Relaxed crystal structures

FeSnO2F2 (Cmmm), relaxed in r2SCAN+U:
{"group": "Cmmm", "cell": {"a": 6.566, "b": 7.188, "c": 3.13}, "sites": [["Fe", "2a", 0, 0, 0], ["Sn", "2c", 0.5, 0, 0.5], ["O", "4g", 0.3015, 0, 0], ["F", "4j", 0, 0.21, 0.5]]}

FeSnO2F2 (Pmn21), relaxed in r2SCAN+U:
{"group": "Pmn2_1", "cell": {"a": 3.175, "b": 9.594, "c": 4.815}, "sites": [["Fe", "2a", 0, 0.8746, 0.985], ["Sn", "2a", 0, 0.3763, 0.0286], ["F", "2a", 0, 0.0173, 0.2917], ["F", "2a", 0, 0.2266, 0.7131], ["O", "2a", 0, 0.7235, 0.7032], ["O", "2a", 0, 0.5309, 0.3229]]}

FeSnO2F2 (I41md), relaxed in r2SCAN+U:
{"group": "I4_1md", "cell": {"a": 6.66, "c": 6.624}, "sites": [["Fe", "4a", 0, 0, 0], ["Sn", "4a", 0, 0, 0.4656], ["O", "8b", 0, 0.2984, 0.4894], ["F", "8b", 0, 0.3065, 0.974]]}

FeSbO3F (Amm2), relaxed in r2SCAN+U:
{"group": "Amm2", "cell": {"a": 3.124, "b": 6.678, "c": 6.838}, "sites": [["Fe", "2a", 0, 0, 0], ["Sb", "2b", 0.5, 0, 0.4607], ["O", "4d", 0, 0.3091, 0.9819], ["O", "2b", 0.5, 0, 0.1822], ["F", "2b", 0.5, 0, 0.7598]]}

FeGeO3 (Cc), relaxed in r2SCAN+U:
{"group": "Cc", "cell": {"a": 8.771, "b": 5.106, "c": 5.222, "beta": 123.07}, "sites": [["Fe", "4a", 0, 0.2478, 0], ["Ge", "4a", 0.214, 0.2483, 0.654], ["O", "4a", 0.1401, 0.4504, 0.8655], ["O", "4a", 0.25, 0.0655, 0.3614], ["O", "4a", 0.4547, 0.3593, 0.8599]]}
